Relaxed point defects in PAs4In5 (P21)

Each is one defect in a periodic cell, named by the atoms that it adds and removes. Nearby atoms may have rearranged, and its site needn't be the most stable one. Unless it was free, the lattice is the bulk crystal's, which may come from another functional.

One interstitial P atom (As24In30P7, charge +3), loosely relaxed in r2SCAN:
61
Lattice="-7.4133 -7.0345 -0.0003 3.705 -7.0345 -10.7035 3.7083 -7.0345 10.7038" pbc="T T T"
In -2.438 -14.051 -8.557
P -2.366 -11.478 -8.564
As 2.511 -7.924 -8.591
As 1.274 -11.457 -6.465
In -1.199 -10.566 -6.495
As -1.237 -14.975 -6.419
As -1.253 -7.924 -6.412
In 1.266 -7.137 -6.408
As -2.468 -11.462 -4.355
In -2.455 -14.106 -4.258
As 4.939 -11.457 -4.288
In 2.463 -10.559 -4.327
As 2.475 -7.931 -4.236
In -2.457 -7.103 -4.229
In -4.888 -10.5 -4.149
In -1.186 -17.473 -2.259
P -1.252 -14.939 -2.161
As 1.167 -11.491 -2.23
In -1.277 -10.49 -2.202
P -1.259 -7.937 -2.15
In 1.134 -7.057 -2.156
In 1.174 -14.135 -2.142
As 1.22 -4.421 -2.107
In -1.235 -3.455 -2.111
In 2.337 -10.444 -0.175
In 4.972 -14.177 -0.064
In -2.465 -14.109 -0.086
In -2.465 -7.062 -0.073
As 2.451 -14.955 -0.002
As -2.407 -11.471 -0.026
As -4.938 -7.946 -0.003
As 2.439 -7.852 -0.01
As -2.43 -4.419 0.02
In 2.511 -17.6 0.056
As 4.888 -11.474 0.102
In -4.913 -10.583 0.058
In -0.971 -17.538 2.108
As -1.279 -14.943 2.109
P 3.649 -12.155 2.147
P 1.473 -11.46 2.137
In -1.3 -10.502 2.133
As -1.213 -7.896 2.105
P 1.278 -4.403 2.141
In -1.135 -3.536 2.122
In 1.198 -14.099 2.154
In 1.229 -6.952 2.154
As 4.858 -11.461 4.124
In -4.945 -10.574 4.223
In -2.488 -14.099 4.291
As -2.432 -11.47 4.291
As 2.425 -7.85 4.312
In -2.468 -7.061 4.28
In 2.306 -10.436 4.436
As -1.266 -14.936 6.444
As -1.255 -7.948 6.433
As 1.192 -11.495 6.523
In -1.284 -10.577 6.481
In 1.208 -7.053 6.519
P 2.465 -7.934 8.542
In -2.549 -14.12 8.607
As -2.496 -11.473 8.659

One interstitial P atom (As24In30P7, charge -1), loosely relaxed in r2SCAN:
61
Lattice="-7.4133 -7.0345 -0.0003 3.705 -7.0345 -10.7035 3.7083 -7.0345 10.7038" pbc="T T T"
As 2.483 -7.872 -8.581
In -2.452 -13.978 -8.527
P -2.38 -11.419 -8.549
As -1.234 -14.923 -6.395
As 1.288 -11.394 -6.421
In -1.211 -10.546 -6.446
As -1.302 -7.903 -6.413
In 1.193 -7.002 -6.442
As 4.99 -11.365 -4.279
As 2.471 -7.891 -4.294
In -2.443 -14.052 -4.202
As -2.287 -11.413 -4.192
In -4.751 -10.539 -4.202
In 2.477 -10.538 -4.21
In -2.456 -7.011 -4.21
In -0.994 -17.448 -2.28
In 1.164 -6.983 -2.19
As 1.216 -4.343 -2.167
In -1.247 -3.425 -2.222
P -1.191 -14.886 -2.125
P -1.232 -7.881 -2.135
In 1.213 -13.989 -2.017
As 1.377 -11.341 -1.958
In -1.11 -10.454 -2.029
As 5.268 -11.456 -0.208
In 2.538 -17.641 0.028
In 4.903 -14.063 -0.025
In -2.427 -13.984 -0.05
As -2.56 -11.351 -0.008
In -5.034 -10.544 0.025
In 2.9 -10.312 0.017
As -4.948 -7.889 0.023
As 2.466 -7.751 -0.045
In -2.426 -7.057 -0.019
As -2.373 -4.407 -0.021
As 2.448 -15.024 0.064
P 0.549 -11.999 1.325
In -1.154 -17.781 2.106
As -1.532 -15.175 2.133
P 2.569 -11.656 2.094
In -1.165 -3.487 2.133
In 0.933 -14.311 2.183
In -1.289 -10.576 2.192
As -1.198 -7.925 2.16
In 1.256 -6.947 2.166
P 1.239 -4.369 2.152
In -4.978 -10.535 4.225
In -2.485 -14.069 4.328
As -2.504 -11.421 4.344
In 2.682 -10.457 4.253
As 2.427 -7.844 4.348
In -2.447 -7.001 4.299
As 5.16 -11.431 4.391
As 1.314 -11.401 6.317
In -1.14 -10.482 6.39
As -1.224 -14.941 6.472
As -1.248 -7.842 6.495
In 1.243 -6.973 6.531
As -2.303 -11.45 8.525
In -2.544 -14.086 8.592
P 2.447 -7.901 8.583

One interstitial P atom (As24In30P7, charge -3), loosely relaxed in r2SCAN:
61
Lattice="-7.4133 -7.0345 -0.0003 3.705 -7.0345 -10.7035 3.7083 -7.0345 10.7038" pbc="T T T"
P -2.538 -11.41 -8.556
As 2.409 -7.846 -8.573
In -2.517 -13.98 -8.54
In 1.051 -6.933 -6.479
As -1.312 -14.913 -6.389
As 1.185 -11.421 -6.352
In -1.311 -10.615 -6.412
As -1.344 -8.008 -6.446
As -2.553 -11.469 -4.255
In -5.007 -10.511 -4.274
As 2.331 -7.847 -4.281
In -2.443 -6.94 -4.275
In -2.56 -14.105 -4.204
As 4.89 -11.355 -4.239
In 2.396 -10.489 -4.216
P -1.267 -14.95 -2.166
In 1.15 -14.104 -2.222
In -1.29 -10.529 -2.153
P -1.271 -7.929 -2.175
In -1.257 -17.53 -2.075
As 1.176 -11.468 -2.131
In 1.128 -7.004 -2.062
As 1.19 -4.327 -2.058
In -1.272 -3.36 -1.841
As 2.583 -15.211 -0.3
In -2.499 -14.022 -0.097
As 4.735 -11.307 -0.053
In 2.455 -17.803 -0.013
In 4.909 -13.932 -0.043
As -4.964 -7.876 0.011
As 2.44 -7.888 0.033
In -2.416 -7.107 -0.041
As -2.447 -11.388 0.06
In -4.943 -10.544 0.099
As -2.449 -4.47 0.206
In 1.824 -10.539 0.283
In 1.297 -14.449 1.845
In -0.622 -10.426 1.828
In -1.314 -17.629 2.073
As -1.264 -14.966 2.054
P 2.446 -12.273 2.092
In 1.212 -6.842 2.141
As -1.219 -7.851 2.162
P 1.223 -4.274 2.216
In -1.211 -3.464 2.279
P 0.778 -11.844 3.457
As -2.406 -11.244 4.088
In -2.346 -13.869 4.239
As 4.834 -11.328 4.315
In -4.923 -10.547 4.32
As 2.524 -7.708 4.305
In -2.512 -7.018 4.276
In 2.359 -10.305 4.614
As -1.221 -14.891 6.411
In -1.247 -10.587 6.36
As -1.227 -7.926 6.376
In 1.237 -6.965 6.49
As 1.258 -11.346 6.793
In -2.544 -14.099 8.542
As -2.521 -11.472 8.512
P 2.445 -7.846 8.6

One interstitial P atom (As24In30P7, charge +2, atomic moments summing to 0.5 μB), loosely relaxed in r2SCAN:
61
Lattice="-7.4133 -7.0345 -0.0003 3.705 -7.0345 -10.7035 3.7083 -7.0345 10.7038" pbc="T T T"
In -2.447 -14.041 -8.557
P -2.386 -11.469 -8.57
As 2.5 -7.92 -8.597
As 1.265 -11.457 -6.462
In -1.217 -10.577 -6.49
As -1.246 -14.974 -6.418
As -1.26 -7.935 -6.408
In 1.248 -7.129 -6.418
As -2.466 -11.464 -4.336
As 4.941 -11.451 -4.301
In 2.463 -10.571 -4.315
In -2.465 -14.11 -4.246
In -4.903 -10.522 -4.175
As 2.466 -7.941 -4.247
In -2.46 -7.098 -4.224
In -1.195 -17.507 -2.231
P -1.251 -14.957 -2.165
As 1.18 -11.485 -2.205
In -1.264 -10.495 -2.195
In 1.145 -7.058 -2.153
In 1.167 -14.13 -2.142
P -1.255 -7.937 -2.147
As 1.223 -4.419 -2.105
In -1.236 -3.457 -2.114
In -2.454 -14.112 -0.084
In 4.957 -14.14 -0.063
In 2.376 -10.462 -0.145
In -2.463 -7.067 -0.066
In 2.501 -17.61 0.041
As 2.452 -14.965 -0.009
As -2.41 -11.47 -0.023
As 4.93 -11.45 0.027
As -4.943 -7.947 -0.001
As 2.446 -7.86 -0.011
As -2.431 -4.422 0.017
In -4.914 -10.588 0.061
In -1.019 -17.555 2.117
As -1.257 -14.947 2.107
In 1.223 -14.079 2.148
P 1.391 -11.446 2.133
In -1.248 -10.546 2.138
As -1.219 -7.921 2.106
In 1.221 -6.962 2.147
P 1.266 -4.407 2.138
In -1.144 -3.53 2.123
P 3.64 -11.991 2.191
As 4.91 -11.465 4.226
In -4.956 -10.576 4.22
In -2.477 -14.099 4.282
As -2.449 -11.466 4.285
As 2.434 -7.861 4.301
In -2.47 -7.064 4.273
In 2.333 -10.453 4.422
As -1.261 -14.948 6.442
As -1.251 -7.941 6.43
As 1.194 -11.486 6.509
In -1.279 -10.572 6.46
In 1.223 -7.049 6.505
P 2.46 -7.932 8.548
In -2.549 -14.121 8.598
As -2.481 -11.475 8.627

One interstitial P atom (As24In30P7, charge -2, atomic moments summing to 0.5 μB), loosely relaxed in r2SCAN:
61
Lattice="-7.4133 -7.0345 -0.0003 3.705 -7.0345 -10.7035 3.7083 -7.0345 10.7038" pbc="T T T"
P -2.541 -11.403 -8.557
As 2.414 -7.855 -8.567
In -2.521 -13.97 -8.541
As -1.342 -7.995 -6.461
In 1.067 -6.952 -6.464
As -1.308 -14.91 -6.399
As 1.193 -11.436 -6.359
In -1.301 -10.609 -6.432
As -2.539 -11.451 -4.261
In -5.005 -10.52 -4.28
As 2.344 -7.847 -4.277
In -2.45 -6.954 -4.282
In -2.549 -14.087 -4.217
As 4.869 -11.358 -4.236
In 2.379 -10.488 -4.22
P -1.278 -14.944 -2.17
In 1.139 -14.099 -2.217
In -1.298 -10.491 -2.158
P -1.274 -7.91 -2.183
In -1.243 -17.514 -2.122
As 1.151 -11.457 -2.128
In 1.125 -6.996 -2.079
As 1.225 -4.33 -2.043
In -1.245 -3.382 -1.86
As 2.563 -15.202 -0.29
In -2.508 -14.054 -0.091
As 4.833 -11.343 -0.068
In -2.427 -7.077 -0.062
In 2.449 -17.796 -0.01
In 4.909 -13.98 -0.04
As -2.432 -11.405 0.041
As -4.963 -7.868 0.016
As 2.413 -7.9 0.032
In -4.924 -10.525 0.118
In 2.134 -10.58 0.163
As -2.449 -4.452 0.196
In 1.27 -14.434 1.844
P 2.389 -12.232 2.045
In -0.849 -10.46 1.98
In -1.312 -17.625 2.106
As -1.281 -14.964 2.066
As -1.207 -7.848 2.123
In 1.232 -6.867 2.17
P 1.23 -4.299 2.207
In -1.199 -3.472 2.274
P 0.748 -11.758 3.413
As -2.464 -11.255 4.176
In -2.348 -13.877 4.257
As 4.82 -11.343 4.318
In -4.975 -10.535 4.32
As 2.524 -7.699 4.332
In -2.502 -7.039 4.261
In 2.362 -10.286 4.618
As -1.225 -14.9 6.416
In -1.226 -10.574 6.401
As -1.234 -7.919 6.381
In 1.226 -6.964 6.512
As 1.27 -11.362 6.777
In -2.551 -14.106 8.545
As -2.521 -11.478 8.521
P 2.444 -7.865 8.6

One interstitial As atom (As25In30P6, charge +1), loosely relaxed in r2SCAN:
61
Lattice="-7.4133 -7.0345 -0.0003 3.705 -7.0345 -10.7035 3.7083 -7.0345 10.7038" pbc="T T T"
In -2.484 -13.954 -8.566
P -2.479 -11.387 -8.585
As 2.469 -7.858 -8.605
As -1.235 -15.018 -6.526
As 1.186 -11.405 -6.461
In -1.303 -10.469 -6.527
As -1.252 -7.807 -6.476
In 1.273 -6.967 -6.433
In -2.388 -14.218 -4.337
As -2.27 -11.58 -4.315
As 4.917 -11.4 -4.317
In 2.419 -10.529 -4.317
As 2.463 -7.863 -4.264
In -2.319 -7.015 -4.203
In -4.764 -11.052 -3.914
As -4.514 -8.356 -3.486
In -1.267 -17.54 -2.177
P -1.233 -14.987 -2.241
In 1.154 -14.072 -2.181
In -1.235 -10.483 -2.158
In -1.342 -3.438 -2.188
As 1.228 -11.424 -2.131
P -1.201 -7.927 -2.116
In 1.187 -7.137 -2.048
As 1.076 -4.497 -1.947
In -2.509 -14.017 -0.282
In 4.915 -14.105 -0.078
As 4.928 -11.469 -0.051
In -2.512 -7.042 -0.086
In 2.438 -17.602 0.012
As 2.427 -14.954 -0.049
As -2.507 -11.396 -0.047
In 2.457 -10.578 0.021
As -5.021 -7.862 -0.006
As 2.485 -7.942 0.041
As -2.476 -4.38 -0.001
In -4.993 -10.499 0.083
As -1.256 -14.892 1.813
In -1.17 -17.544 1.987
In 1.192 -13.964 2.063
P 1.245 -11.408 2.118
In -1.187 -10.583 2.098
As -1.289 -7.931 2.065
In 1.138 -6.945 2.081
P 1.196 -4.386 2.133
In -1.205 -3.488 2.14
In -2.676 -14.122 3.924
As -2.464 -11.517 4.235
In -4.958 -10.625 4.185
In 2.399 -10.512 4.212
As 2.288 -7.887 4.246
In -2.497 -7.019 4.227
As 4.996 -11.17 4.317
As -1.02 -15.95 4.855
As 1.2 -11.431 6.383
In -1.299 -10.575 6.394
As -1.299 -7.929 6.383
In 1.161 -7 6.465
P 2.385 -7.917 8.51
In -2.648 -14.074 8.555
As -2.512 -11.447 8.557

One interstitial As atom (As25In30P6, charge +3), loosely relaxed in r2SCAN:
61
Lattice="-7.4133 -7.0345 -0.0003 3.705 -7.0345 -10.7035 3.7083 -7.0345 10.7038" pbc="T T T"
In -2.441 -14.026 -8.554
P -2.387 -11.451 -8.563
As 2.498 -7.889 -8.585
As 1.274 -11.443 -6.466
In -1.203 -10.555 -6.497
As -1.238 -14.964 -6.422
As -1.244 -7.898 -6.423
In 1.308 -7.153 -6.333
As -2.451 -11.451 -4.343
As 4.95 -11.462 -4.299
In 2.469 -10.586 -4.311
In -2.427 -14.095 -4.247
As 2.509 -7.956 -4.188
In -2.466 -7.085 -4.238
In -4.882 -10.522 -4.148
In -1.166 -17.482 -2.281
As 1.175 -11.473 -2.198
In -1.267 -10.477 -2.193
P -1.271 -7.924 -2.156
P -1.237 -14.945 -2.148
In 1.179 -14.111 -2.122
In 1.125 -7.059 -2.142
As 1.223 -4.425 -2.103
In -1.232 -3.473 -2.133
In 5.014 -14.186 -0.125
In -2.485 -14.1 -0.098
In 2.36 -10.453 -0.128
In -2.462 -7.053 -0.062
As 2.464 -14.925 0.023
As -2.424 -11.464 -0.032
As 4.915 -11.472 0.043
As -4.941 -7.932 0.004
As 2.426 -7.855 -0.002
As -2.428 -4.404 0.016
In 2.51 -17.585 0.064
In -4.923 -10.571 0.057
In -1.023 -17.561 2.112
As -1.345 -14.965 2.113
As 3.657 -12.39 2.14
P 1.39 -11.465 2.133
In -1.295 -10.527 2.126
As -1.212 -7.91 2.107
P 1.268 -4.384 2.138
In -1.142 -3.512 2.119
In 1.101 -14.119 2.162
In 1.221 -6.936 2.154
As 4.884 -11.465 4.182
In -4.948 -10.564 4.216
In -2.511 -14.082 4.306
As -2.439 -11.455 4.293
As 2.415 -7.858 4.299
In -2.466 -7.054 4.275
In 2.328 -10.451 4.381
As -1.262 -14.953 6.429
As -1.261 -7.928 6.442
As 1.201 -11.478 6.489
In -1.268 -10.556 6.469
In 1.212 -7.058 6.5
P 2.497 -7.95 8.505
In -2.52 -14.109 8.595
As -2.471 -11.459 8.648

One interstitial As atom (As25In30P6, charge -1), loosely relaxed in r2SCAN:
61
Lattice="-7.4133 -7.0345 -0.0003 3.705 -7.0345 -10.7035 3.7083 -7.0345 10.7038" pbc="T T T"
P -2.387 -11.445 -8.569
As 2.492 -7.889 -8.564
In -2.432 -14.014 -8.52
In -1.241 -10.52 -6.485
As -1.24 -14.956 -6.361
As 1.236 -11.422 -6.434
As -1.248 -7.871 -6.393
In 1.249 -6.998 -6.404
As -2.429 -11.389 -4.301
In -4.927 -10.547 -4.251
In 2.449 -10.53 -4.285
In -2.447 -14.029 -4.2
As 4.921 -11.421 -4.212
As 2.474 -7.886 -4.245
In -2.476 -7.005 -4.207
In -1.166 -17.44 -2.183
P -1.229 -7.891 -2.15
P -1.24 -14.879 -2.111
In 1.174 -14.019 -2.072
As 1.26 -11.376 -2.121
In -1.216 -10.459 -2.147
In 1.186 -7.027 -2.096
In -1.053 -3.42 -2.071
As 1.374 -4.39 -2.024
As 5.118 -11.444 -0.061
In 2.676 -10.512 -0.066
In -2.446 -7.013 -0.074
As -2.463 -4.363 -0.054
In 2.456 -17.576 0.006
As 2.462 -14.936 0.036
In 4.963 -14.088 -0.034
In -2.414 -14.002 0.021
As -4.933 -7.895 0.02
As 2.508 -7.861 0.033
As -2.314 -11.348 0.066
In -4.842 -10.551 0.163
P 1.502 -11.435 1.954
In -1.096 -17.649 2.114
As -1.196 -15.026 2.127
In -0.849 -10.397 2.105
As -1.208 -7.817 2.108
P 1.128 -4.333 2.128
In -1.255 -3.504 2.1
In 1.214 -13.965 2.185
In 1.273 -6.893 2.186
As -3.244 -11.96 3.239
In 2.406 -10.688 4.211
In -2.638 -14.296 4.262
As -1.003 -11.759 4.325
As 4.985 -11.401 4.27
In -5.093 -10.563 4.289
As 2.269 -8.07 4.33
In -2.458 -7.042 4.301
As -1.273 -14.936 6.445
In -1.052 -10.467 6.517
As -1.258 -7.859 6.503
In 1.247 -7.043 6.526
As 1.451 -11.422 6.556
As -2.447 -11.406 8.538
In -2.524 -14.055 8.595
P 2.49 -7.901 8.594

One interstitial As atom (As25In30P6, charge -3), loosely relaxed in r2SCAN:
61
Lattice="-7.4133 -7.0345 -0.0003 3.705 -7.0345 -10.7035 3.7083 -7.0345 10.7038" pbc="T T T"
P -2.542 -11.355 -8.695
As 2.466 -8.033 -8.676
In -2.562 -13.902 -8.568
As -4.674 -12.057 -6.561
As -1.288 -14.906 -6.452
As 1.218 -11.44 -6.505
In -1.359 -10.66 -6.547
As -1.315 -8.014 -6.46
In 1.191 -7.199 -6.454
In -2.499 -14.018 -4.254
As 4.956 -11.462 -4.318
In -4.988 -10.576 -4.282
In 2.464 -10.634 -4.309
As 2.473 -8.013 -4.266
In -2.452 -6.957 -4.268
As -2.4 -11.377 -4.186
In -1.226 -3.545 -2.295
In -1.257 -17.519 -2.192
P -1.294 -14.955 -2.164
P -1.219 -7.882 -2.186
In 1.192 -6.988 -2.181
In 1.121 -14.121 -2.141
As 1.25 -11.487 -2.147
In -1.154 -10.45 -2.128
As 1.295 -4.356 -1.989
As 2.475 -14.998 -0.061
In 4.976 -14.153 -0.138
As 4.979 -11.509 -0.112
In -2.458 -7.086 -0.091
As -2.409 -4.453 -0.105
In 2.52 -17.659 0.012
In -2.477 -14.064 -0.047
As -2.425 -11.397 0.007
In 2.492 -10.622 -0.018
As -4.971 -7.891 0.011
As 2.45 -7.947 -0.04
In -4.929 -10.533 0.139
In -1.147 -3.616 2.034
As -1.19 -14.878 2.088
In 1.282 -13.994 2.093
P 1.284 -11.442 2.074
In -1.115 -10.59 2.146
As -1.196 -7.927 2.083
In 1.289 -6.993 2.138
In -1.592 -17.507 2.173
P 1.276 -4.422 2.185
In 3.217 -10.352 3.432
In -2.505 -14.001 4.223
In -4.96 -10.527 4.237
In -2.476 -7.05 4.229
As -2.452 -11.36 4.294
As 2.461 -7.928 4.272
As 3.973 -11.863 5.426
As 1.285 -11.364 6.208
As -1.236 -14.969 6.351
As -1.281 -7.922 6.423
In 1.238 -7.08 6.446
In -1.205 -10.578 6.495
In -2.524 -14.143 8.508
P 2.479 -7.985 8.49
As -2.516 -11.477 8.572

One interstitial As atom (As25In30P6, charge +2, atomic moments summing to 0.5 μB), loosely relaxed in r2SCAN:
61
Lattice="-7.4133 -7.0345 -0.0003 3.705 -7.0345 -10.7035 3.7083 -7.0345 10.7038" pbc="T T T"
In -2.452 -14.031 -8.556
P -2.397 -11.459 -8.571
As 2.495 -7.911 -8.596
As 1.266 -11.45 -6.464
In -1.222 -10.582 -6.489
As -1.248 -14.967 -6.42
As -1.266 -7.94 -6.402
In 1.258 -7.139 -6.385
As -2.448 -11.469 -4.323
As 4.942 -11.448 -4.312
In 2.459 -10.582 -4.306
In -2.456 -14.113 -4.241
As 2.474 -7.95 -4.225
In -2.464 -7.092 -4.222
In -4.876 -10.527 -4.136
In -1.164 -17.509 -2.265
P -1.245 -14.962 -2.16
As 1.19 -11.475 -2.183
In -1.254 -10.49 -2.182
In 1.165 -14.119 -2.138
P -1.262 -7.932 -2.143
In 1.138 -7.06 -2.142
As 1.216 -4.421 -2.096
In -1.241 -3.459 -2.132
In -2.467 -14.109 -0.091
In 4.971 -14.143 -0.092
In 2.394 -10.469 -0.111
In -2.465 -7.061 -0.058
In 2.501 -17.603 0.046
As 2.449 -14.956 -0.004
As -2.428 -11.467 -0.027
As 4.964 -11.432 -0.029
As -4.946 -7.939 0.003
As 2.44 -7.863 -0.006
As -2.429 -4.413 0.011
In -4.925 -10.58 0.061
In -1.036 -17.553 2.106
As -1.286 -14.946 2.109
P 1.318 -11.427 2.131
In -1.272 -10.557 2.138
As -1.224 -7.927 2.108
In 1.214 -6.957 2.146
P 1.261 -4.402 2.136
In -1.144 -3.522 2.118
In 1.182 -14.087 2.158
As 3.667 -12.182 2.192
In -4.962 -10.569 4.213
In -2.488 -14.09 4.292
As -2.46 -11.458 4.294
As 4.942 -11.441 4.263
As 2.428 -7.855 4.297
In -2.47 -7.059 4.271
In 2.35 -10.45 4.378
As -1.261 -14.955 6.44
In -1.255 -10.562 6.449
As -1.253 -7.933 6.433
As 1.214 -11.479 6.479
In 1.22 -7.043 6.498
P 2.471 -7.933 8.53
In -2.538 -14.114 8.595
As -2.454 -11.468 8.614

One interstitial As atom (As25In30P6, charge -2, atomic moments summing to 0.5 μB), loosely relaxed in r2SCAN:
61
Lattice="-7.4133 -7.0345 -0.0003 3.705 -7.0345 -10.7035 3.7083 -7.0345 10.7038" pbc="T T T"
P -2.54 -11.351 -8.707
In -2.525 -13.903 -8.574
As 2.466 -7.971 -8.646
In -1.324 -10.645 -6.588
As -1.278 -14.914 -6.46
As -4.721 -12.106 -6.5
As 1.23 -11.439 -6.504
As -1.363 -8.006 -6.445
In 1.173 -7.363 -6.381
In -2.484 -14.075 -4.256
As 4.969 -11.467 -4.329
As -2.4 -11.424 -4.261
In 2.472 -10.677 -4.291
In -4.935 -10.562 -4.174
As 2.488 -8.059 -4.213
In -2.489 -6.938 -4.247
In -1.275 -3.527 -2.301
In -1.255 -17.532 -2.197
P -1.289 -14.966 -2.161
As 1.199 -11.492 -2.155
In -1.211 -10.438 -2.154
P -1.248 -7.876 -2.188
In 1.177 -7.019 -2.158
In 1.122 -14.127 -2.142
As 1.244 -4.377 -1.994
As 2.474 -14.988 -0.055
In -2.479 -14.075 -0.058
In 4.961 -14.118 -0.122
As 4.964 -11.482 -0.099
In -2.457 -7.065 -0.077
As -2.415 -4.427 -0.091
In 2.509 -17.646 -0.01
As -2.439 -11.406 -0.014
In 2.462 -10.62 -0.037
As -4.969 -7.885 0.001
As 2.446 -7.943 -0.024
In -4.933 -10.525 0.118
In -1.151 -3.574 2.048
As -1.176 -14.855 2.084
In 1.289 -13.963 2.08
P 1.304 -11.42 2.088
In -1.11 -10.589 2.123
As -1.199 -7.924 2.081
In -1.503 -17.489 2.172
In 1.278 -6.983 2.151
P 1.263 -4.409 2.165
In 3.271 -10.315 3.409
In -2.512 -13.994 4.213
In -4.955 -10.535 4.215
In -2.468 -7.056 4.231
As -2.448 -11.358 4.271
As 2.457 -7.918 4.285
As 4.093 -11.924 5.361
As 1.303 -11.351 6.169
As -1.259 -14.965 6.36
As -1.276 -7.916 6.425
In -1.19 -10.573 6.464
In 1.241 -7.075 6.465
In -2.538 -14.123 8.519
P 2.472 -7.972 8.518
As -2.506 -11.465 8.55

One interstitial In atom (As24In31P6, charge +3), loosely relaxed in r2SCAN:
61
Lattice="-7.4133 -7.0345 -0.0003 3.705 -7.0345 -10.7035 3.7083 -7.0345 10.7038" pbc="T T T"
As 2.467 -7.915 -8.591
In -2.484 -14.002 -8.543
P -2.447 -11.43 -8.541
In -1.275 -10.541 -6.469
In 1.217 -7.023 -6.451
As -1.25 -14.96 -6.424
As 1.226 -11.405 -6.442
As -1.316 -7.858 -6.407
As -2.439 -11.434 -4.282
As 4.973 -11.425 -4.28
In -4.907 -10.552 -4.273
In 2.471 -10.554 -4.301
As 2.437 -7.921 -4.298
In -2.487 -14.086 -4.249
In -2.339 -7.164 -4.009
P -1.281 -14.934 -2.157
In 1.114 -14.074 -2.173
In -1.265 -17.485 -2.148
As 1.239 -11.448 -2.123
In -1.227 -10.544 -2.143
In 1.228 -7.055 -2.134
As 1.238 -4.406 -2.133
In -1.19 -3.434 -2.053
P -1.161 -7.98 -1.995
As 2.536 -15.019 -0.158
In -2.46 -14.092 -0.051
In 5.009 -14.072 -0.064
As -2.49 -11.452 -0.018
As 4.968 -11.432 0.006
In 2.484 -10.575 -0.005
In -4.973 -10.534 0.041
As -4.981 -7.904 -0.009
As 2.474 -7.935 0.014
In -2.495 -7.057 -0.017
As -2.462 -4.422 0.003
In 2.457 -17.662 0.067
In 1.334 -14.118 1.918
In -1.223 -10.476 2.045
In -1.137 -17.609 2.112
As -1.205 -14.943 2.11
As -1.238 -7.871 2.134
In 1.21 -6.934 2.079
P 1.231 -4.386 2.115
In -1.186 -3.519 2.129
P 1.23 -11.455 2.181
In -5.037 -10.558 4.199
In 2.587 -10.515 4.205
In -2.634 -14.192 4.259
In 0.04 -12.769 4.295
As -2.412 -11.43 4.292
As 5.021 -11.42 4.266
As 2.316 -7.906 4.281
In -2.496 -7.01 4.275
As -1.2 -14.919 6.426
As 1.246 -11.472 6.373
As -1.255 -7.87 6.425
In -1.289 -10.474 6.543
In 1.221 -7.013 6.525
P 2.472 -7.926 8.538
In -2.537 -14.072 8.556
As -2.527 -11.439 8.629

One interstitial In atom (As24In31P6, charge +1), relaxed in r2SCAN:
61
Lattice="-7.4133 -7.0345 -0.0003 3.705 -7.0345 -10.7035 3.7083 -7.0345 10.7038" pbc="T T T"
In -2.455 -13.993 -8.553
P -2.465 -11.427 -8.555
As 2.507 -7.908 -8.612
In -1.194 -10.535 -6.538
In 1.267 -7.031 -6.462
As -1.234 -14.964 -6.442
As 1.279 -11.438 -6.443
As -1.223 -7.895 -6.45
As -2.281 -11.481 -4.318
As 4.978 -11.402 -4.313
In -4.729 -10.658 -4.272
In 2.481 -10.54 -4.297
As 2.479 -7.897 -4.291
In -2.391 -7.002 -4.253
In -2.424 -14.128 -4.245
In -1.232 -17.524 -2.163
P -1.233 -14.96 -2.156
In 1.166 -14.077 -2.152
In -1.181 -10.465 -2.159
P -1.229 -7.902 -2.161
In 1.181 -7.05 -2.153
As 1.262 -11.432 -2.14
As 1.21 -4.394 -2.134
In -1.348 -3.52 -1.955
In -2.447 -14.073 -0.087
As -2.461 -11.425 -0.057
In -2.451 -7.105 -0.059
In 2.408 -17.597 0.047
As 2.455 -14.962 -0.034
In 4.929 -14.054 -0.028
As 4.971 -11.418 -0.005
In -4.955 -10.568 0.013
In 2.491 -10.549 -0.007
As -4.949 -7.926 0.014
As 2.476 -7.909 -0.033
As -2.535 -4.462 0.128
P 1.201 -11.485 1.999
In -1.166 -17.603 2.127
As -1.215 -14.96 2.069
In 1.244 -14.049 2.11
In -1.193 -10.572 2.073
As -1.205 -7.932 2.101
In 1.223 -6.923 2.057
P 1.26 -4.374 2.109
In -1.142 -3.507 2.154
In 2.36 -10.624 4.031
In -2.426 -14.052 4.21
As -2.438 -11.426 4.239
In -4.937 -10.57 4.187
As 2.424 -7.887 4.213
In -2.461 -7.047 4.246
As 4.953 -11.415 4.267
As -1.179 -14.946 6.435
As 1.288 -11.395 6.404
In -1.224 -10.565 6.404
In 3.705 -9.306 6.385
As -1.266 -7.926 6.418
In 1.188 -6.999 6.463
In -2.507 -14.051 8.616
As -2.472 -11.42 8.567
P 2.439 -7.906 8.579

One interstitial In atom (As24In31P6, charge +2, atomic moments summing to 0.6 μB), relaxed in r2SCAN:
61
Lattice="-7.4133 -7.0345 -0.0003 3.705 -7.0345 -10.7035 3.7083 -7.0345 10.7038" pbc="T T T"
As 2.477 -7.914 -8.592
In -2.481 -13.991 -8.548
P -2.444 -11.418 -8.55
In -1.254 -10.545 -6.475
As -1.265 -14.945 -6.419
As 1.239 -11.417 -6.44
As -1.282 -7.875 -6.419
In 1.231 -7.033 -6.442
As -2.442 -11.424 -4.288
As 4.957 -11.424 -4.278
In -4.921 -10.554 -4.267
In 2.46 -10.557 -4.286
As 2.446 -7.918 -4.283
In -2.481 -14.076 -4.236
In -2.351 -7.146 -4.039
In -1.255 -17.495 -2.154
P -1.274 -14.937 -2.15
In 1.122 -14.075 -2.174
As 1.232 -11.446 -2.116
In -1.231 -10.537 -2.143
In 1.219 -7.048 -2.127
As 1.235 -4.401 -2.119
In -1.2 -3.429 -2.081
P -1.173 -7.973 -2.014
As 2.543 -15.012 -0.158
In 5.013 -14.067 -0.063
In -2.452 -14.088 -0.043
As -2.483 -11.449 -0.015
As 4.976 -11.427 0.001
In 2.491 -10.562 0.005
In -4.967 -10.544 0.045
As -4.978 -7.905 -0.003
As 2.478 -7.922 0.014
In -2.492 -7.054 -0.021
As -2.448 -4.415 0.003
In 2.469 -17.653 0.05
In 1.348 -14.113 1.931
In -1.142 -17.596 2.113
As -1.203 -14.937 2.121
P 1.248 -11.453 2.138
In -1.209 -10.504 2.058
As -1.242 -7.887 2.125
In 1.206 -6.944 2.092
P 1.238 -4.39 2.126
In -1.176 -3.524 2.131
In -5.037 -10.542 4.213
In 2.554 -10.535 4.207
In -2.655 -14.176 4.266
In 0.031 -12.776 4.294
As -2.472 -11.432 4.274
As 5.008 -11.424 4.264
As 2.303 -7.924 4.285
In -2.497 -7.022 4.27
As -1.224 -14.928 6.424
As 1.264 -11.446 6.424
As -1.265 -7.888 6.421
In -1.287 -10.502 6.507
In 1.209 -7.019 6.522
P 2.47 -7.914 8.54
In -2.536 -14.082 8.56
As -2.515 -11.444 8.616
